Relaxed point defects in Cu2PAgSe4 (I-4)

Each is one defect in a periodic cell, named by the atoms that it adds and removes. Nearby atoms may have rearranged, and its site needn't be the most stable one. Unless it was free, the lattice is the bulk crystal's, which may come from another functional.

Cu in place of one P atom (Ag6Cu13P5Se24, charge -2), loosely relaxed in r2SCAN:
48
Lattice="2.7889 -8.3667 -5.6357 2.7889 8.3667 -5.6357 8.3667 -2.7889 5.6357" pbc="T T T"
Cu 5.574 -0.01 -11.187
Cu 5.51 -2.8 -8.445
Se 4.247 -1.482 -7.008
Se 9.853 -1.419 -6.984
Se 6.881 1.462 -6.975
Se 6.809 -4.103 -6.938
Se 4.369 4.116 -6.945
Cu 5.554 -0.018 -5.689
P 5.576 -5.561 -5.645
Cu 8.359 -2.765 -5.57
P 11.118 -0.036 -5.624
P 5.591 5.539 -5.623
Cu 2.878 2.741 -5.542
Se 7.039 -6.786 -4.418
Se 4.215 -4.297 -4.396
Se 9.759 -4.346 -4.36
Se 7.043 -1.243 -4.293
Se 12.548 -1.203 -4.281
Se 9.762 1.227 -4.323
Se 6.994 4.308 -4.335
Se 4.169 6.774 -4.293
Se 4.137 1.213 -4.234
Ag 5.561 -8.271 -2.887
Cu 2.9 -5.58 -2.844
Cu 8.369 -5.565 -2.816
Ag 11.128 -2.792 -2.783
Ag 5.631 -2.734 -2.82
Cu 8.376 -0.074 -2.803
Cu 2.756 0.058 -2.76
Ag 5.479 2.796 -2.826
Ag 11.143 2.783 -2.758
Cu 8.33 5.58 -2.817
Se 7.138 1.394 -1.394
Se 9.559 -6.982 -1.282
Se 7.134 -4.201 -1.28
Se 4 -1.387 -1.334
Se 1.483 1.393 -1.264
Se 9.59 4.22 -1.271
Se 9.664 -1.331 -1.247
Cu 5.596 -5.634 -0.086
Cu 11.122 -5.556 -0.084
Cu 5.638 -0.045 -0.088
P 8.405 -2.807 0.004
P 8.362 2.765 -0.018
Se 9.764 -4.023 1.331
Se 6.975 -1.58 1.289
Se 9.774 1.535 1.262
Ag 8.328 0.031 2.8

Cu in place of one P atom (Ag6Cu13P5Se24, charge -1, atomic moments summing to 0.8 μB), relaxed in r2SCAN:
48
Lattice="2.7889 -8.3667 -5.6357 2.7889 8.3667 -5.6357 8.3667 -2.7889 5.6357" pbc="T T T"
Cu 5.579 -0.021 -11.183
Cu 5.494 -2.796 -8.461
Se 4.288 -1.452 -6.993
Se 9.866 -1.398 -6.973
Se 6.856 1.463 -7.011
Se 4.356 4.114 -6.96
Se 6.796 -4.105 -6.948
Cu 5.6 0.001 -5.658
P 5.574 -5.554 -5.638
Cu 8.365 -2.778 -5.591
P 11.129 -0.027 -5.622
P 5.579 5.532 -5.634
Cu 2.885 2.747 -5.547
Se 7.034 -6.776 -4.408
Se 4.23 -4.265 -4.391
Se 9.756 -4.347 -4.363
Se 7.074 -1.26 -4.296
Se 12.537 -1.206 -4.281
Se 9.723 1.213 -4.332
Se 6.983 4.299 -4.343
Se 4.181 6.763 -4.293
Se 4.127 1.21 -4.246
Ag 5.565 -8.275 -2.893
Cu 2.903 -5.56 -2.876
Cu 8.373 -5.559 -2.819
Ag 11.133 -2.818 -2.794
Ag 5.655 -2.726 -2.804
Cu 8.387 -0.088 -2.776
Ag 5.488 2.796 -2.822
Ag 11.128 2.78 -2.797
Cu 8.319 5.572 -2.815
Cu 2.763 0.092 -2.739
Se 7.141 1.387 -1.361
Se 9.572 -6.966 -1.284
Se 7.133 -4.213 -1.275
Se 3.99 -1.394 -1.335
Se 9.595 4.218 -1.277
Se 9.655 -1.379 -1.224
Se 1.475 1.409 -1.245
Cu 5.574 -5.645 -0.1
Cu 11.127 -5.535 -0.097
Cu 5.609 -0.053 -0.074
P 8.39 -2.823 0.025
P 8.364 2.773 -0.026
Se 9.783 -4.012 1.345
Se 6.966 -1.586 1.294
Se 9.766 1.528 1.258
Ag 8.326 0.024 2.797

P in place of one Ag atom (Ag5Cu12P7Se24, charge +1, atomic moments summing to 0.8 μB), relaxed in r2SCAN:
48
Lattice="2.7889 -8.3667 -5.6357 2.7889 8.3667 -5.6357 8.3667 -2.7889 5.6357" pbc="T T T"
Cu 5.859 -2.804 -8.582
Cu 5.546 2.681 -8.23
Se 4.218 4.256 -7.061
Se 4.504 -1.598 -7.007
Se 10.101 -1.445 -6.957
Se 6.937 1.224 -7.004
Cu 8.761 -3.01 -5.736
P 5.77 -0.252 -5.661
Cu 2.878 -2.819 -5.637
Cu 13.852 -2.657 -5.555
Cu 8.401 2.588 -5.629
P 5.441 -5.578 -5.533
Se 7.153 -1.643 -4.582
Se 4.176 6.961 -4.489
Se 6.939 -6.759 -4.324
Se 9.767 1.115 -4.318
Se 4.061 -4.432 -4.203
Se 12.533 -1.247 -4.206
Se 9.95 -4.234 -4.094
Se 4.072 1.669 -4.133
Se 7.15 3.863 -4.028
Cu 8.167 -0.151 -3.034
Ag 5.755 -8.536 -2.867
Ag 5.482 -2.695 -2.861
P 5.615 2.713 -2.884
Cu 8.299 -5.458 -2.824
Cu 2.609 0.408 -2.801
Cu 8.497 5.318 -2.682
Ag 11.234 -2.642 -2.386
Se 6.716 1.163 -1.693
Se 4.562 4.256 -1.646
Se 3.809 -1.25 -1.523
Se 7.011 -4.153 -1.283
Se 9.565 -6.855 -1.235
Se 9.436 -1.182 -1.232
Se 1.321 1.519 -1.213
Se 9.823 4.119 -1.141
P 2.714 -2.691 -0.169
Cu 5.348 -0.03 -0.11
P 8.445 -8.374 0.024
P 8.264 -2.724 -0.018
Cu 11.102 0.22 0.017
P 8.447 2.896 0.17
Se 9.83 -3.792 1.227
Se 6.73 -1.612 1.269
Se 9.759 1.622 1.44
Ag 8.386 -5.463 2.54
Ag 8.104 0.041 2.704

P in place of one Cu atom (Ag6Cu11P7Se24, charge +2), loosely relaxed in r2SCAN:
48
Lattice="2.7889 -8.3667 -5.6357 2.7889 8.3667 -5.6357 8.3667 -2.7889 5.6357" pbc="T T T"
Cu 5.664 -2.747 -8.429
P 5.348 3.097 -8.257
Se 7.007 -4.17 -7.098
Se 9.878 -1.273 -6.995
Se 6.65 1.537 -6.986
Se 4.323 -1.51 -6.918
Se 3.933 3.93 -6.667
P 5.789 -5.581 -5.84
Cu 8.431 -2.76 -5.7
Cu 2.977 -8.274 -5.57
P 5.451 -0.108 -5.575
Cu 2.88 -2.954 -5.544
Se 7.13 -6.808 -4.477
Se 4.329 -4.585 -4.438
Se 9.805 -4.261 -4.351
Se 6.995 -1.212 -4.383
Se 9.684 1.289 -4.383
Se 7.052 4.372 -4.288
Se 4.277 6.845 -4.292
Se 4.1 1.073 -4.234
Se 12.601 -1.158 -4.126
Ag 5.454 -2.784 -2.993
Ag 5.684 2.632 -2.974
Ag 5.543 -8.077 -2.897
Cu 8.395 -5.503 -2.868
Cu 2.647 -0.136 -2.756
Cu 8.371 0.002 -2.833
Ag 11.189 -2.8 -2.723
Ag 11.095 2.738 -2.71
Se 7.045 -4.204 -1.407
Se 1.563 1.448 -1.41
Se 9.612 -6.913 -1.332
Se 9.484 -1.51 -1.304
Se 4.046 -1.398 -1.285
Se 7.237 1.421 -1.307
Se 9.655 4.337 -1.213
P 8.313 -8.223 -0.071
Cu 5.527 -5.549 -0.09
P 8.322 -2.941 -0.005
Cu 5.73 -0.061 -0.033
P 8.418 2.853 0.014
P 2.897 -2.741 0.087
Cu 10.854 -0.32 0.219
Se 9.738 -4.171 1.293
Se 7.003 -1.627 1.294
Se 9.808 1.644 1.331
Ag 8.345 0.059 2.705
Cu 5.598 -2.708 2.886

P in place of one Cu atom (Ag6Cu11P7Se24, charge +1, atomic moments summing to 0.7 μB), loosely relaxed in r2SCAN:
48
Lattice="2.7889 -8.3667 -5.6357 2.7889 8.3667 -5.6357 8.3667 -2.7889 5.6357" pbc="T T T"
Cu 5.737 -2.766 -8.434
P 5.24 2.891 -8.285
Se 7.06 -4.2 -7.106
Se 9.829 -1.251 -7.05
Se 3.717 3.763 -6.965
Se 4.365 -1.58 -6.882
Se 6.645 1.536 -6.886
P 5.779 -5.534 -5.832
Cu 8.436 -2.75 -5.704
P 5.476 -0.14 -5.563
Cu 3.07 -8.238 -5.519
Cu 2.826 -2.973 -5.531
Se 9.588 1.267 -4.465
Se 7.102 -6.759 -4.439
Se 4.245 -4.629 -4.408
Se 9.854 -4.246 -4.387
Se 6.956 -1.307 -4.339
Se 7.12 4.458 -4.251
Se 4.337 6.877 -4.262
Se 4.122 1.076 -4.238
Se 12.68 -1.393 -4.079
Ag 5.744 2.661 -3.06
Ag 5.481 -8.008 -2.87
Cu 8.404 -5.429 -2.907
Ag 5.321 -2.823 -2.943
Cu 8.317 -0.023 -2.867
Ag 10.991 2.769 -2.865
Cu 2.721 -0.138 -2.721
Ag 11.153 -2.878 -2.598
Se 9.569 -6.874 -1.363
Se 7.037 -4.199 -1.405
Se 1.591 1.462 -1.421
Se 9.441 -1.51 -1.298
Se 7.255 1.449 -1.317
Se 4.148 -1.299 -1.22
Se 9.723 4.332 -1.209
P 8.258 -8.217 -0.116
Cu 5.51 -5.459 -0.051
P 8.297 -2.923 0.016
Cu 5.766 0.047 0.012
P 8.473 2.855 -0.004
P 2.944 -2.709 0.062
Cu 10.877 -0.36 0.187
Se 9.752 -4.129 1.313
Se 7.019 -1.581 1.325
Se 9.866 1.646 1.316
Ag 8.374 0.116 2.734
Cu 5.661 -2.671 2.962
